Relaxed structures: I4/mmm Ba2ZrO4(001) on P42/mnm MgF2(100)

3 cells of Ba2ZrO4(001) on 4 of MgF2(100), with [1-10] along [001]; the film is strained by +3.4% and +2.4% in the plane and −1.6% along its normal. The learned potential PET-MAD placed the film on the substrate, for up to three pairs of terminations. DFT then relaxed up to 6 Å on each side of the interface, with the rest of the substrate held and the rest of the film rigid, and the same atoms of each slab alone.

The interface (18 Ba, 64 F, 32 Mg, 36 O and 9 Zr atoms), relaxed in r2SCAN+rVV10:
159
Lattice="-6.0533 0 0 -3.0267 -9.1727 0 0 0 50.4" pbc="T T F"
F -6.054 -7.535 6.68
F -3.028 -7.535 6.68
F -6.054 -2.948 6.68
F -3.028 -2.948 6.68
Mg -7.567 -6.936 7.662
Mg -4.541 -6.936 7.662
Mg -4.541 -2.35 7.662
Mg -1.514 -2.35 7.662
F -6.054 -5.865 8.509
F -3.027 -5.865 8.509
F -6.054 -1.279 8.509
F -3.027 -1.279 8.509
F -7.567 -8.22 9.122
F -4.541 -8.22 9.122
F -4.541 -3.634 9.122
F -1.514 -3.634 9.122
Mg -6.054 -9.17 10
Mg -3.027 -9.17 10
Mg -6.054 -4.583 10
Mg -3.027 -4.583 10
F -7.567 -5.513 10.888
F -4.54 -5.513 10.888
F -4.54 -0.927 10.888
F -1.514 -0.927 10.888
F -6.053 -7.798 11.409
F -3.027 -7.798 11.409
F -6.053 -3.212 11.409
F -3.027 -3.212 11.409
Mg -7.567 -6.88 12.31
Mg -4.54 -6.88 12.31
Mg -4.54 -2.293 12.31
Mg -1.513 -2.293 12.31
F -6.053 -5.975 13.215
F -3.027 -5.975 13.215
F -6.053 -1.388 13.215
F -3.027 -1.388 13.215
F -7.567 -8.268 13.698
F -4.54 -8.268 13.698
F -4.54 -3.682 13.698
F -1.513 -3.682 13.698
Mg -6.053 -4.586 14.603
Mg -3.027 -4.586 14.603
Mg -3.027 0 14.603
Mg 0 0 14.603
F -7.567 -5.491 15.508
F -4.54 -5.491 15.508
F -4.54 -0.905 15.508
F -1.513 -0.905 15.508
F -6.053 -7.784 15.991
F -3.027 -7.784 15.991
F -6.053 -3.198 15.991
F -3.027 -3.198 15.991
Mg -7.567 -6.88 16.896
Mg -4.54 -6.88 16.896
Mg -4.54 -2.293 16.896
Mg -1.513 -2.293 16.896
F -6.053 -5.975 17.801
F -3.027 -5.975 17.801
F -6.053 -1.388 17.801
F -3.027 -1.388 17.801
F -7.567 -8.268 18.284
F -4.54 -8.268 18.284
F -4.54 -3.682 18.284
F -1.513 -3.682 18.284
Mg -6.053 -4.586 19.189
Mg -3.027 -4.586 19.189
Mg -3.027 0 19.189
Mg 0 0 19.189
F -7.585 -5.529 20.012
F -4.522 -5.53 20.011
F -4.55 -0.955 20.097
F -1.503 -0.953 20.097
F -6.055 -7.804 20.579
F -3.025 -7.829 20.625
F -3.027 -3.268 20.669
F -6.053 -3.299 20.765
Mg -7.593 -6.838 21.438
Mg -4.514 -6.84 21.436
Mg -4.485 -2.286 21.595
Mg -1.569 -2.284 21.594
F -6.053 -5.846 22.101
F -3.028 -5.824 22.357
F -6.053 -1.387 22.41
F -3.027 -1.352 22.44
F -7.563 -7.982 22.993
F -4.541 -7.996 22.975
F -4.5 -3.53 23.249
F -1.558 -3.527 23.246
Mg -6.057 -4.648 23.502
Mg -3.017 -9.141 23.622
Mg -3.031 -4.767 24.25
Mg -6.054 -8.129 24.461
F -7.369 -5.727 24.496
F -4.745 -5.736 24.495
F -4.59 -0.221 24.898
F -1.436 -0.163 24.908
O -3.028 -4.476 26.324
O -6.081 -7.641 26.369
Ba -2.932 -1.792 26.467
Ba -3.006 -7.693 26.62
O -6.193 -2.154 26.566
Ba -6.051 -4.738 26.711
Zr -6.045 -7.818 28.419
O -7.591 -6.264 28.447
O -4.528 -6.272 28.434
O -4.549 -0.153 28.361
O -1.508 -0.137 28.373
Zr -6.035 -1.696 28.477
Zr -3.023 -4.699 28.553
O -4.524 -3.225 28.655
O -1.548 -3.244 28.705
Ba -3.022 -7.816 30.417
Ba -6.045 -4.794 30.439
Ba -3.005 -1.611 30.417
O -6.072 -7.824 30.522
O -3.075 -4.914 30.595
O -6.099 -1.555 30.609
O -3.03 -7.81 32.995
O -6.056 -4.753 32.995
O -3.03 -1.695 32.995
Ba -6.057 -7.806 33.157
Ba -3.031 -4.748 33.157
Ba -6.057 -1.691 33.157
Zr -3.031 -7.807 35.089
O -7.572 -6.278 35.089
O -4.547 -6.282 35.088
Zr -6.058 -4.75 35.089
O -4.545 -3.22 35.089
O -1.52 -3.224 35.088
Zr -3.031 -1.692 35.089
O -4.547 -0.167 35.088
O -1.519 -0.163 35.089
Ba -6.057 -7.806 37.02
Ba -3.03 -4.749 37.02
Ba -6.057 -1.691 37.02
O -3.03 -7.808 37.184
O -6.056 -4.75 37.184
O -3.03 -1.693 37.184
O -6.066 -7.807 39.58
O -3.039 -4.75 39.58
O -6.066 -1.692 39.58
Ba -3.03 -7.805 39.75
Ba -6.056 -4.747 39.75
Ba -3.03 -1.69 39.75
Zr -6.054 -7.805 41.713
O -7.575 -6.279 41.707
O -4.547 -6.28 41.709
Zr -3.027 -4.747 41.713
O -4.548 -3.221 41.707
O -1.52 -3.223 41.709
Zr -6.054 -1.69 41.713
O -4.547 -0.165 41.709
O -1.522 -0.164 41.707
Ba -3.02 -7.802 43.589
Ba -6.046 -4.745 43.589
Ba -3.02 -1.687 43.589
O -6.075 -7.813 43.747
O -3.048 -4.755 43.747
O -6.075 -1.698 43.747

The strained slab of I4/mmm Ba2ZrO4(001) alone (18 Ba, 36 O and 9 Zr atoms), relaxed in r2SCAN+rVV10:
63
Lattice="-6.0533 0 0 -3.0267 -9.1727 0 0 0 30.72" pbc="T T F"
O -5.853 -7.992 6.714
O -2.857 -4.925 6.713
O -6.287 -1.877 6.716
Ba -3.143 -7.655 6.844
Ba -6.194 -4.603 6.843
Ba -2.91 -1.544 6.839
Zr -6.076 -7.779 8.739
O -4.557 -6.287 8.73
Zr -3.054 -4.716 8.74
O -4.534 -3.235 8.67
Zr -6.05 -1.662 8.742
O -4.555 -0.177 8.671
O -7.557 -6.314 8.757
O -1.532 -3.252 8.819
O -1.499 -0.196 8.815
Ba -3.045 -7.768 10.687
Ba -6.061 -4.72 10.687
Ba -3.05 -1.659 10.688
O -6.047 -7.909 10.842
O -3.061 -4.858 10.844
O -5.965 -1.799 10.842
O -3.03 -7.819 13.258
O -6.056 -4.761 13.258
O -3.03 -1.704 13.258
Ba -6.057 -7.815 13.421
Ba -3.031 -4.757 13.421
Ba -6.057 -1.7 13.421
Zr -3.031 -7.816 15.353
O -7.572 -6.287 15.352
O -4.547 -6.29 15.352
Zr -6.057 -4.758 15.353
O -4.545 -3.229 15.352
O -1.52 -3.233 15.352
Zr -3.031 -1.701 15.353
O -4.547 -0.175 15.352
O -1.518 -0.171 15.352
Ba -6.057 -7.815 17.284
Ba -3.03 -4.758 17.284
Ba -6.057 -1.7 17.284
O -3.03 -7.816 17.447
O -6.056 -4.759 17.447
O -3.03 -1.701 17.447
O -6.065 -7.816 19.844
O -3.039 -4.758 19.844
O -6.065 -1.701 19.844
Ba -3.03 -7.814 20.013
Ba -6.056 -4.756 20.013
Ba -3.03 -1.698 20.013
Zr -6.054 -7.813 21.977
O -7.575 -6.287 21.97
O -4.547 -6.289 21.973
Zr -3.027 -4.756 21.977
O -4.548 -3.23 21.97
O -1.52 -3.231 21.973
Zr -6.054 -1.698 21.977
O -4.547 -0.174 21.973
O -1.521 -0.172 21.97
Ba -3.019 -7.811 23.853
Ba -6.046 -4.753 23.853
Ba -3.019 -1.696 23.853
O -6.075 -7.821 24.01
O -3.048 -4.764 24.01
O -6.075 -1.706 24.01
